Relaxed structures: Pm-3m KMgF3(100) on Amm2 BaTiO3(010)

3 cells of KMgF3(100) on 2 of BaTiO3(010), with [010] along [100]; the film is strained by +0.5% and −4.1% in the plane and +1.3% along its normal. The learned potential PET-MAD placed the film on the substrate, for up to three pairs of terminations. DFT then relaxed up to 6 Å on each side of the interface, with the rest of the substrate held and the rest of the film rigid, and the same atoms of each slab alone.

The interface (14 Ba, 45 F, 15 K, 15 Mg, 42 O and 14 Ti atoms), relaxed in r2SCAN+rVV10:
145
Lattice="3.9716 0 0 0 11.3665 0 0 0 53.76" pbc="T T F"
O 1.984 1.417 7.152
O 1.984 7.101 7.152
Ba 0.003 0.006 8.211
Ba 0.003 5.689 8.211
O 3.967 3.015 8.309
O 3.967 8.698 8.309
Ti 1.995 2.628 8.394
Ti 1.995 8.311 8.394
O 1.982 4.432 9.695
O 1.982 10.115 9.695
O 1.986 1.513 9.814
O 1.986 7.196 9.814
O 3.968 0.065 11.144
Ti 1.992 5.599 11.141
O 3.968 5.748 11.144
Ti 1.992 11.283 11.141
Ba 0.003 2.854 11.194
Ba 0.003 8.537 11.194
O 1.986 1.513 12.604
O 1.986 4.354 12.558
O 1.986 7.196 12.604
O 1.986 10.038 12.558
Ba 0 0.007 13.998
Ti 1.986 2.783 13.998
O 0 2.919 13.998
Ba 0 5.691 13.998
Ti 1.986 8.466 13.998
O 0 8.603 13.998
O 1.986 1.513 15.392
O 1.986 4.354 15.438
O 1.986 7.196 15.392
O 1.986 10.038 15.438
O 0 0.078 16.832
Ba 0 2.849 16.832
Ti 1.986 5.625 16.832
O 0 5.761 16.832
Ba 0 8.532 16.832
Ti 1.986 11.308 16.832
O 1.986 4.354 18.226
O 1.986 10.038 18.226
O 1.986 1.513 18.273
O 1.986 7.196 18.273
Ba 0 0.007 19.666
Ti 1.986 2.783 19.666
O 0 2.919 19.666
Ba 0 5.691 19.666
Ti 1.986 8.466 19.666
O 0 8.603 19.666
O 1.991 1.518 21.042
O 1.993 7.206 21.041
O 1.995 4.35 21.141
O 1.995 10.032 21.158
Ba 3.959 2.877 22.435
O 0.039 0.075 22.536
Ti 1.909 5.634 22.534
O 0.042 5.766 22.502
Ba 3.958 8.556 22.475
Ti 1.921 11.296 22.552
O 2.002 1.53 23.84
O 1.996 7.244 23.816
O 2.006 4.481 24.003
O 2.007 10.151 24.04
Ti 1.966 2.766 25.144
O 0.022 3.001 25.181
Ti 1.958 8.356 25.209
O 0.029 8.711 25.309
Ba 3.967 0.123 25.553
Ba 3.97 5.624 25.695
O 2.003 1.676 26.544
O 1.998 7.139 26.504
F 1.993 4.522 27.572
F 0.004 10.318 28.221
Mg 1.995 2.591 28.376
Mg 1.992 6.495 28.419
F 0.007 6.285 28.482
F 0.009 2.747 28.576
F 1.99 8.38 28.84
Mg 1.99 10.243 28.771
F 1.99 0.728 28.931
F 1.993 2.827 30.52
K 0.007 4.525 30.544
F 1.992 6.283 30.478
K 0.005 0.869 30.598
K 0.005 8.255 30.59
F 1.991 10.201 30.674
F 0.006 6.436 32.544
F 1.992 0.773 32.563
F 0.006 2.662 32.574
Mg 1.992 2.671 32.559
F 1.992 4.55 32.635
Mg 1.992 6.422 32.559
F 1.992 8.314 32.562
F 0.006 10.223 32.617
Mg 1.991 10.229 32.62
K 0.006 0.757 34.59
F 1.992 2.651 34.59
K 0.006 4.546 34.59
F 1.992 6.44 34.59
K 0.006 8.335 34.59
F 1.992 10.229 34.59
F 1.992 0.757 36.591
F 0.006 2.651 36.591
Mg 1.992 2.651 36.591
F 1.992 4.546 36.591
F 0.006 6.44 36.591
Mg 1.992 6.44 36.591
F 1.992 8.335 36.591
F 0.006 10.229 36.591
Mg 1.992 10.229 36.591
K 0.006 0.757 38.592
F 1.992 2.651 38.592
K 0.006 4.546 38.592
F 1.992 6.44 38.592
K 0.006 8.335 38.592
F 1.992 10.229 38.592
F 1.992 0.757 40.593
F 0.006 2.651 40.593
Mg 1.992 2.651 40.593
F 1.992 4.546 40.593
F 0.006 6.44 40.593
Mg 1.992 6.44 40.593
F 1.992 8.335 40.593
F 0.006 10.229 40.593
Mg 1.992 10.229 40.593
K 0.002 0.752 42.593
F 1.99 2.651 42.599
K 0.002 4.541 42.593
F 1.99 6.439 42.599
K 0.002 8.33 42.593
F 1.99 10.228 42.599
F 1.989 0.757 44.598
F 0.004 2.652 44.601
Mg 1.989 2.651 44.611
F 1.989 4.546 44.598
F 0.004 6.441 44.601
Mg 1.989 6.44 44.611
F 1.989 8.335 44.598
F 0.004 10.229 44.601
Mg 1.989 10.229 44.611
K 0.006 0.757 46.561
F 1.99 2.652 46.613
K 0.006 4.546 46.561
F 1.99 6.441 46.613
K 0.006 8.335 46.561
F 1.99 10.23 46.613

The strained slab of Pm-3m KMgF3(100) alone (45 F, 15 K and 15 Mg atoms), relaxed in r2SCAN+rVV10:
75
Lattice="3.9716 0 0 0 11.3665 0 0 0 32" pbc="T T F"
F 1.987 0.755 6.903
F 1.987 4.544 6.904
F 1.987 8.331 6.904
F 0.004 2.648 7.069
Mg 1.99 2.649 7.113
F 0.004 6.437 7.069
Mg 1.99 6.437 7.114
F 0.004 10.225 7.067
Mg 1.99 10.226 7.113
K 0.006 0.752 9.017
K 0.006 4.542 9.021
K 0.006 8.332 9.018
F 1.99 2.647 9.069
F 1.99 6.437 9.069
F 1.99 10.226 9.069
F 1.99 0.754 11.064
F 0.006 2.649 11.065
Mg 1.992 2.648 11.074
F 1.99 4.543 11.061
F 0.006 6.437 11.064
Mg 1.992 6.438 11.075
F 1.99 8.331 11.063
F 0.006 10.226 11.064
Mg 1.992 10.226 11.074
K 0.006 0.753 13.073
F 1.992 2.647 13.073
K 0.006 4.542 13.073
F 1.992 6.436 13.073
K 0.006 8.331 13.073
F 1.992 10.225 13.073
F 1.992 0.753 15.075
F 0.006 2.647 15.075
Mg 1.992 2.647 15.075
F 1.992 4.542 15.075
F 0.006 6.436 15.075
Mg 1.992 6.436 15.075
F 1.992 8.331 15.075
F 0.006 10.225 15.075
Mg 1.992 10.225 15.075
K 0.006 0.753 17.076
F 1.992 2.647 17.076
K 0.006 4.542 17.076
F 1.992 6.436 17.076
K 0.006 8.331 17.076
F 1.992 10.225 17.076
F 1.992 0.753 19.077
F 0.006 2.647 19.077
Mg 1.992 2.647 19.077
F 1.992 4.542 19.077
F 0.006 6.436 19.077
Mg 1.992 6.436 19.077
F 1.992 8.331 19.077
F 0.006 10.225 19.077
Mg 1.992 10.225 19.077
K 0.003 0.749 21.077
F 1.99 2.647 21.083
K 0.003 4.538 21.077
F 1.99 6.436 21.083
K 0.003 8.326 21.077
F 1.99 10.224 21.083
F 1.989 0.753 23.082
F 0.004 2.648 23.085
Mg 1.99 2.647 23.095
F 1.989 4.542 23.082
F 0.004 6.437 23.085
Mg 1.99 6.436 23.095
F 1.989 8.331 23.082
F 0.004 10.226 23.085
Mg 1.99 10.225 23.095
K 0.007 0.753 25.045
K 0.007 4.542 25.045
K 0.007 8.331 25.045
F 1.99 2.648 25.097
F 1.99 6.437 25.097
F 1.99 10.226 25.097

The interface (14 Ba, 45 F, 15 K, 15 Mg, 42 O and 14 Ti atoms), relaxed in r2SCAN+rVV10:
145
Lattice="3.9716 0 0 0 11.3665 0 0 0 53.76" pbc="T T F"
O 1.984 1.417 6.97
O 1.984 7.101 6.97
Ba 0.003 0.006 8.03
Ba 0.003 5.689 8.03
O 3.967 3.015 8.127
O 3.967 8.698 8.127
Ti 1.995 2.628 8.213
Ti 1.995 8.311 8.213
O 1.982 4.432 9.514
O 1.982 10.115 9.514
O 1.986 1.513 9.633
O 1.986 7.196 9.633
O 3.968 0.065 10.963
Ba 0.003 2.854 11.013
Ti 1.992 5.599 10.959
O 3.968 5.748 10.963
Ba 0.003 8.537 11.013
Ti 1.992 11.283 10.959
O 1.986 1.513 12.423
O 1.986 4.354 12.376
O 1.986 7.196 12.423
O 1.986 10.038 12.376
Ba 0 0.007 13.817
Ti 1.986 2.783 13.817
O 0 2.919 13.817
Ba 0 5.691 13.817
Ti 1.986 8.466 13.817
O 0 8.603 13.817
O 1.986 1.513 15.21
O 1.986 7.196 15.21
O 1.986 4.354 15.257
O 1.986 10.038 15.257
O 0 0.078 16.651
Ba 0 2.849 16.651
Ti 1.986 5.625 16.651
O 0 5.761 16.651
Ba 0 8.532 16.651
Ti 1.986 11.308 16.651
O 1.986 4.354 18.045
O 1.986 10.038 18.045
O 1.986 1.513 18.091
O 1.986 7.196 18.091
Ba 0 0.007 19.485
Ti 1.986 2.783 19.485
O 0 2.919 19.485
Ba 0 5.691 19.485
Ti 1.986 8.466 19.485
O 0 8.603 19.485
O 1.991 1.524 20.847
O 1.991 7.2 20.865
O 1.993 4.356 20.964
O 1.995 10.022 20.972
O 0.037 0.07 22.338
Ba 3.963 2.861 22.261
Ti 1.924 5.625 22.343
O 0.033 5.771 22.349
Ba 3.961 8.571 22.29
Ti 1.916 11.292 22.385
O 2 1.558 23.601
O 1.998 7.226 23.659
O 1.998 4.477 23.826
O 1.995 10.15 23.853
Ti 1.983 2.695 24.98
Ti 1.986 8.359 25.049
O 0.011 3.031 25.08
O 0.007 8.714 25.161
Ba 3.969 5.733 25.329
Ba 3.97 0.045 25.511
O 1.991 1.496 26.264
O 1.988 7.165 26.337
F 3.964 11.137 28.387
F 3.962 3.85 28.59
K 1.978 9.157 28.625
K 1.975 1.881 28.722
F 3.964 7.391 28.719
K 1.978 5.663 28.763
F 3.961 1.779 30.507
F 1.977 11.243 30.497
Mg 3.962 11.24 30.489
F 1.976 3.684 30.639
Mg 3.962 3.693 30.599
F 3.962 9.362 30.594
F 3.962 5.574 30.748
F 1.977 7.477 30.704
Mg 3.963 7.465 30.672
K 1.976 1.766 32.606
F 3.962 3.626 32.615
F 3.963 7.501 32.649
K 1.977 9.389 32.618
F 3.962 11.274 32.565
K 1.977 5.563 32.653
F 3.962 1.784 34.622
F 1.977 3.678 34.622
Mg 3.962 3.678 34.622
F 3.962 5.573 34.622
F 1.977 7.467 34.622
Mg 3.962 7.467 34.622
F 3.962 9.361 34.622
F 1.977 11.256 34.622
Mg 3.962 11.256 34.622
K 1.977 1.784 36.623
F 3.962 3.678 36.623
K 1.977 5.573 36.623
F 3.962 7.467 36.623
K 1.977 9.361 36.623
F 3.962 11.256 36.623
F 3.962 1.784 38.624
F 1.977 3.678 38.624
Mg 3.962 3.678 38.624
F 3.962 5.573 38.624
F 1.977 7.467 38.624
Mg 3.962 7.467 38.624
F 3.962 9.361 38.624
F 1.977 11.256 38.624
Mg 3.962 11.256 38.624
K 1.977 1.784 40.626
F 3.962 3.678 40.626
K 1.977 5.573 40.626
F 3.962 7.467 40.626
K 1.977 9.361 40.626
F 3.962 11.256 40.626
F 3.96 1.785 42.634
F 1.976 3.679 42.633
Mg 3.963 3.679 42.626
F 3.96 5.574 42.634
F 1.976 7.467 42.633
Mg 3.963 7.468 42.626
F 3.96 9.362 42.634
F 1.976 11.256 42.633
Mg 3.963 11.257 42.626
F 3.962 3.678 44.629
F 3.962 7.467 44.629
F 3.962 11.256 44.629
K 1.974 1.783 44.673
K 1.974 5.572 44.673
K 1.974 9.36 44.673
F 1.975 3.677 46.62
Mg 3.961 3.68 46.584
F 1.975 7.466 46.62
Mg 3.961 7.469 46.584
F 1.975 11.255 46.62
Mg 3.961 11.258 46.584
F 3.956 1.786 46.797
F 3.956 5.575 46.797
F 3.956 9.364 46.797

The strained slab of Pm-3m KMgF3(100) alone (45 F, 15 K and 15 Mg atoms), relaxed in r2SCAN+rVV10:
75
Lattice="3.9716 0 0 0 11.3665 0 0 0 32" pbc="T T F"
F 3.96 3.679 6.903
F 3.96 7.468 6.903
F 3.96 11.256 6.903
K 1.976 1.784 6.958
K 1.976 5.573 6.958
K 1.976 9.362 6.958
F 3.96 1.784 8.92
F 1.975 3.679 8.913
Mg 3.961 3.679 8.896
F 3.96 5.573 8.92
F 1.975 7.467 8.913
Mg 3.961 7.467 8.896
F 3.96 9.362 8.92
F 1.975 11.256 8.913
Mg 3.961 11.256 8.896
K 1.976 1.784 10.923
F 3.961 3.679 10.915
K 1.976 5.572 10.923
F 3.961 7.467 10.915
K 1.976 9.361 10.923
F 3.961 11.256 10.915
F 3.962 1.784 12.923
F 1.976 3.678 12.923
Mg 3.962 3.678 12.923
F 3.962 5.573 12.923
F 1.976 7.467 12.923
Mg 3.962 7.467 12.923
F 3.962 9.362 12.923
F 1.976 11.256 12.923
Mg 3.962 11.256 12.923
K 1.976 1.784 14.924
F 3.962 3.678 14.924
K 1.976 5.573 14.924
F 3.962 7.467 14.924
K 1.976 9.362 14.924
F 3.962 11.256 14.924
F 3.962 1.784 16.925
F 1.976 3.678 16.925
Mg 3.962 3.678 16.925
F 3.962 5.573 16.925
F 1.976 7.467 16.925
Mg 3.962 7.467 16.925
F 3.962 9.362 16.925
F 1.976 11.256 16.925
Mg 3.962 11.256 16.925
K 1.976 1.784 18.926
F 3.962 3.678 18.926
K 1.976 5.573 18.926
F 3.962 7.467 18.926
K 1.976 9.362 18.926
F 3.962 11.256 18.926
F 3.959 1.785 20.935
F 1.975 3.679 20.934
Mg 3.963 3.68 20.926
F 3.959 5.574 20.935
F 1.975 7.468 20.934
Mg 3.963 7.469 20.926
F 3.959 9.363 20.935
F 1.975 11.257 20.934
Mg 3.963 11.258 20.926
F 3.961 3.679 22.93
F 3.961 7.467 22.93
F 3.961 11.256 22.93
K 1.974 1.783 22.974
K 1.974 5.572 22.974
K 1.974 9.361 22.974
F 1.975 3.677 24.92
Mg 3.96 3.681 24.884
F 1.975 7.466 24.92
Mg 3.96 7.47 24.884
F 1.975 11.255 24.92
Mg 3.96 11.258 24.884
F 3.955 1.787 25.097
F 3.955 5.575 25.097
F 3.955 9.364 25.097
